Relaxed structures from a DFT study of Cl substituting for Sc at the Σ3 (112)[1-10] symmetric tilt grain boundary in L12 Al3Sc

They can include metastable forms and reference structures, such as a clean host or a free molecule. Learned potentials proposed many of the starting structures, and made any amorphous part.

A slab (Al180ClSc59, net moment 0.8 μB), relaxed in r2SCAN with the first 40 atoms held:
240
Lattice="11.5587 7.0782 0 -11.5587 7.0782 0 0 0 37.88" pbc="T T F"
Sc -2.837 4.815 17.928
Sc 2.929 4.818 17.918
Sc -2.837 11.892 17.928
Sc 2.929 11.896 17.918
Al -5.735 4.847 17.97
Al 0.047 4.75 18.023
Al 5.824 4.847 17.97
Al 0.047 11.828 18.023
Al -9.948 7.14 18.99
Al -1.516 7.138 18.99
Al 1.611 7.14 18.99
Al 10.043 7.139 18.99
Al -7.164 7.185 18.992
Al -4.304 7.18 18.992
Al 4.395 7.185 18.992
Al 7.255 7.18 18.992
Sc 0.047 2.251 20.009
Sc 0.047 9.329 20.009
Al -7.126 4.617 20.231
Al -4.346 4.615 20.234
Al 4.433 4.617 20.231
Al 7.213 4.615 20.234
Al -1.445 4.704 20.295
Al 1.534 4.707 20.292
Al -1.445 11.782 20.295
Al 1.534 11.785 20.292
Sc -2.911 2.212 20.728
Sc 2.998 2.212 20.741
Al -5.736 9.197 20.747
Al 5.823 9.198 20.747
Sc -2.911 9.29 20.728
Sc 2.998 9.29 20.741
Al -7.139 6.947 21.748
Al 4.42 6.946 21.748
Al -10.132 7.026 21.709
Al -1.352 7.026 21.714
Al 1.427 7.026 21.709
Al 10.207 7.026 21.714
Al -4.331 6.947 21.751
Al 7.228 6.947 21.751
Al -2.56 7.113 6.482
Al 8.999 7.114 6.482
Al 0.108 0.628 6.584
Al 0.108 7.707 6.585
Al -5.494 7.107 6.698
Al 6.065 7.107 6.699
Al 1.717 2.564 7.124
Al 1.718 9.642 7.123
Al -1.657 2.513 7.182
Al -7.132 9.399 7.235
Al 4.427 9.4 7.235
Al -1.658 9.591 7.182
Al -4.278 9.435 7.282
Al 7.282 9.434 7.281
Sc -0.049 4.976 7.473
Sc -0.049 12.053 7.474
Al -5.761 4.738 7.982
Al 5.798 4.738 7.982
Sc 3.021 4.818 8.019
Sc 3.022 11.897 8.019
Sc -2.984 4.816 8.106
Sc -2.984 11.894 8.106
Al -10.012 7.201 8.793
Al 1.546 7.201 8.794
Al -7.165 7.205 8.935
Al -1.417 7.203 8.916
Al 4.393 7.205 8.935
Al 10.142 7.203 8.916
Al -4.237 7.224 9.043
Al 7.322 7.224 9.043
Sc 0.058 2.498 9.682
Al 2.951 2.455 9.706
Al 2.951 9.533 9.706
Sc 0.058 9.576 9.682
Al -2.844 2.459 9.78
Sc -5.725 9.545 9.846
Al -2.844 9.537 9.78
Sc 5.834 9.545 9.845
Al -1.358 4.869 10.49
Al 1.458 4.877 10.46
Al -1.358 11.947 10.49
Al 1.458 11.955 10.46
Al -7.194 4.841 10.57
Al -4.292 4.839 10.613
Al 4.365 4.841 10.57
Al 7.266 4.839 10.613
Al 0.062 0.139 11.379
Sc -8.629 7.206 11.429
Al 0.062 7.217 11.379
Sc 2.93 7.206 11.428
Al -5.74 7.195 11.453
Sc -2.832 7.192 11.476
Al 5.819 7.194 11.453
Sc 8.727 7.192 11.476
Al 1.485 2.496 12.231
Al 1.485 9.574 12.231
Al -1.378 2.487 12.253
Al -7.184 9.548 12.297
Al -4.282 9.547 12.312
Al 4.374 9.548 12.297
Al 7.276 9.547 12.312
Al -1.378 9.565 12.253
Sc -5.737 4.84 13.089
Al -2.827 4.825 13.088
Al 2.92 4.834 13.066
Sc 5.822 4.84 13.09
Sc 0.05 4.854 13.052
Al -2.826 11.903 13.088
Sc 0.051 11.933 13.052
Al 2.92 11.913 13.065
Al -10.071 7.217 13.929
Al -7.194 7.213 13.937
Al -1.385 7.215 13.943
Al 1.487 7.217 13.929
Al 4.365 7.213 13.936
Al 10.174 7.215 13.943
Al -4.278 7.213 13.951
Al 7.281 7.213 13.951
Sc -2.842 2.479 14.847
Al 0.047 2.481 14.798
Sc 2.936 2.483 14.834
Al -5.735 9.572 14.82
Sc -2.842 9.557 14.846
Al 0.047 9.559 14.798
Sc 2.936 9.562 14.833
Al 5.823 9.572 14.819
Al -7.185 4.869 15.548
Al 1.477 4.852 15.547
Al 4.372 4.87 15.547
Al 1.477 11.931 15.547
Al -1.383 4.849 15.555
Al -4.282 4.866 15.556
Al 7.278 4.866 15.556
Al -1.383 11.927 15.555
Sc -5.735 7.219 16.416
Sc 5.824 7.218 16.414
Sc 0.046 0.117 16.475
Al -8.611 7.218 16.455
Al -2.857 7.215 16.464
Sc 0.047 7.195 16.476
Al 2.947 7.218 16.454
Al 8.702 7.215 16.464
Al -1.448 2.395 17.454
Al 1.544 2.396 17.45
Al -1.449 9.473 17.455
Al 1.544 9.474 17.451
Al -7.156 9.507 17.559
Al -4.309 9.504 17.574
Al 4.403 9.506 17.558
Al 7.25 9.504 17.572
Al -2.856 4.574 22.627
Sc 0.046 4.613 22.649
Al 2.944 4.573 22.62
Al -2.858 11.656 22.622
Al 2.944 11.652 22.623
Sc -5.738 4.561 22.653
Sc 5.821 4.561 22.663
Sc 0.045 11.692 22.652
Al -1.383 2.22 23.293
Al 1.468 2.219 23.294
Al -1.384 9.299 23.286
Al 1.466 9.298 23.283
Al -7.173 9.277 23.357
Al -4.292 9.277 23.354
Al 4.383 9.282 23.355
Al 7.269 9.278 23.352
Sc -8.63 6.973 24.241
Al -5.729 6.966 24.233
Al 0.036 6.982 24.217
Sc 2.927 6.973 24.238
Al 5.828 6.968 24.232
Al 0.036 14.063 24.224
Sc -2.841 6.971 24.27
Sc 8.713 6.965 24.271
Al -7.178 4.608 25.108
Al -4.287 4.607 25.099
Al -1.4 4.608 25.089
Al 1.485 4.61 25.092
Al 4.377 4.604 25.105
Al 7.26 4.601 25.103
Al -1.395 11.685 25.084
Al 1.492 11.688 25.093
Sc 0.038 9.324 25.845
Al -2.838 2.238 25.899
Al 2.931 2.242 25.907
Sc 0.039 2.251 25.869
Sc -5.724 9.31 25.905
Al -2.837 9.312 25.889
Al 2.933 9.326 25.91
Sc 5.839 9.326 25.882
Al -10.109 6.968 26.736
Al -7.149 6.957 26.727
Al 1.45 6.973 26.721
Al 4.421 6.972 26.724
Al -4.279 6.958 26.797
Al -1.397 6.97 26.808
Al 7.273 6.97 26.801
Al 10.162 6.968 26.797
Sc -2.844 11.641 27.509
Al -5.715 4.588 27.646
Sc -2.837 4.571 27.551
Al 0.032 4.582 27.646
Sc 2.927 4.629 27.574
Al 0.013 11.666 27.62
Sc 2.917 11.707 27.617
Al 5.842 4.594 27.659
Al 1.432 9.34 28.425
Al 4.407 9.37 28.442
Al -1.368 2.238 28.458
Al 1.467 2.271 28.464
Al -7.162 9.348 28.453
Al -4.188 9.27 28.512
Al -1.416 9.29 28.523
Al 7.254 9.326 28.455
Al -8.616 7.107 29.017
Al 2.947 7.109 28.983
Sc -5.763 6.937 29.272
Sc 0.127 6.926 29.337
Al 8.725 6.847 29.358
Al -2.82 6.948 29.411
Sc 5.786 6.998 29.353
Sc 0.096 14.028 29.367
Al 4.463 4.562 30.113
Al 7.298 4.601 30.102
Al -1.437 11.574 30.073
Al -7.063 4.521 30.189
Al 1.389 4.481 30.177
Al -4.258 4.586 30.191
Al -1.414 4.569 30.194
Al 1.265 11.516 30.165
Al -5.632 9.545 30.76
Sc -2.839 2.132 30.907
Al 0.026 2.337 30.925
Sc 2.911 9.209 30.914
Al -0.028 9.325 30.871
Al 5.853 9.446 30.919
Sc 2.978 2.113 30.982
Al -8.777 6.132 31.386
Al 2.904 6.242 31.411
Cl -6.613 8.894 32.694
